Relaxed structures from a DFT study of gaseous GeF2I2; name: difluorodiiodogermane

They can include metastable forms and fragments. An ion may have rearranged or come apart. Learned potentials proposed many of the starting structures.

The neutral form of GeF2I2 (2 F, 1 Ge and 2 I atoms, singlet), relaxed in ωB97X-D3(BJ):
5
pbc="F F F"
Ge 0.024 -0.057 -0.08
F 0.447 -1.723 -0.101
F 0.1 0.424 -1.73
I 1.7 1.179 1.191
I -2.271 0.177 0.719

The cation of GeF2I2 (2 F, 1 Ge and 2 I atoms, charge +1, doublet), relaxed in ωB97X-D3(BJ):
5
pbc="F F F"
Ge 0.088 -0.22 -0.259
F 0.458 -1.853 -0.048
F 0.202 0.203 -1.889
I 1.215 1.316 1.315
I -1.962 0.554 0.881

The anion of GeF2I2 (2 F, 1 Ge and 2 I atoms, charge -1, doublet), relaxed in ωB97X-D3(BJ):
5
pbc="F F F"
Ge -0.028 0.099 0.14
F 0.32 -1.63 0.017
F 0 0.495 -1.583
I 2.419 1.024 0.873
I -2.712 0.012 0.553
